Relaxed surfaces of KB4CN3 (Pmm2)

Miller indices refer to the conventional cell with roughly a = 5.1 Å, b = 5.3 Å, c = 4.4 Å. A slab's termination, or an adsorbate's site, needn't be the most stable one. Unless it was free, the lattice is the bulk crystal's, which may come from another functional.

A (010) slab (24 B, 6 C, 6 K and 18 N atoms), relaxed in r2SCAN:
54
Lattice="6.7727 0 0 0.9776 6.7018 0 0 0 31.5635" pbc="T T F"
K 1.092 6.569 8.061
C 5.737 1.198 10.401
N 3.3 2.025 10.431
B 4.755 2.334 10.384
N 0.902 2.876 10.447
B 2.339 3.141 10.422
N 5.27 3.728 10.431
B 4.304 4.841 10.422
N 4.775 6.225 10.447
N 1.394 0.379 10.496
B 2.847 0.633 10.461
B 0.428 1.501 10.46
B 6.713 3.976 10.461
C 2.838 4.55 10.454
N 7.174 5.378 10.496
B 1.87 5.67 10.519
B 6.204 6.495 10.46
K 6.741 0.037 13.138
K 3.863 3.365 13.089
N 1.365 0.411 15.789
B 2.814 0.662 15.782
C 5.708 1.231 15.794
B 0.4 1.529 15.792
N 3.271 2.06 15.774
B 4.733 2.359 15.779
N 0.872 2.908 15.782
B 2.304 3.176 15.772
N 5.24 3.762 15.774
B 6.689 4.012 15.782
C 2.811 4.582 15.769
B 4.275 4.88 15.772
N 7.146 5.411 15.789
B 1.835 5.71 15.785
N 4.747 6.259 15.782
B 6.179 6.526 15.792
K 3.843 3.388 18.425
K 6.761 0.014 18.475
B 4.767 2.319 21.045
N 1.395 0.377 21.132
B 2.837 0.625 21.102
C 5.736 1.199 21.11
B 0.429 1.49 21.141
N 3.299 2.027 21.067
N 0.899 2.874 21.117
B 2.328 3.144 21.103
N 5.269 3.73 21.067
B 6.722 3.984 21.102
B 4.303 4.852 21.103
N 7.175 5.376 21.132
N 4.777 6.227 21.117
B 6.214 6.492 21.141
C 2.839 4.549 21.163
B 1.857 5.684 21.179
K 3.99 3.218 23.502

A (010) slab (12 B, 3 C, 3 K and 9 N atoms), relaxed in r2SCAN with the first 9 atoms held:
27
Lattice="4.43 0 0 0 5.123 0 0 0 28.8962" pbc="T T F"
K 0.002 0 13.114
B 1.345 0 15.782
C 2.836 0 15.782
N 0.615 1.301 15.782
B 3.569 1.303 15.782
B 1.374 2.562 15.782
N 2.834 2.562 15.782
N 0.615 3.822 15.782
B 3.569 3.82 15.782
K 0.086 0 7.786
B 1.409 0 10.402
C 2.9 0 10.376
N 0.679 1.301 10.401
B 3.633 1.304 10.398
B 1.438 2.562 10.402
N 2.898 2.562 10.408
N 0.679 3.822 10.401
B 3.633 3.819 10.398
K 4.427 0 18.494
C 2.786 0 21.097
N 0.57 1.302 21.12
B 3.532 1.31 21.149
B 1.333 2.562 21.142
N 2.794 2.562 21.14
N 0.57 3.821 21.12
B 3.532 3.813 21.149
B 1.286 0 21.151
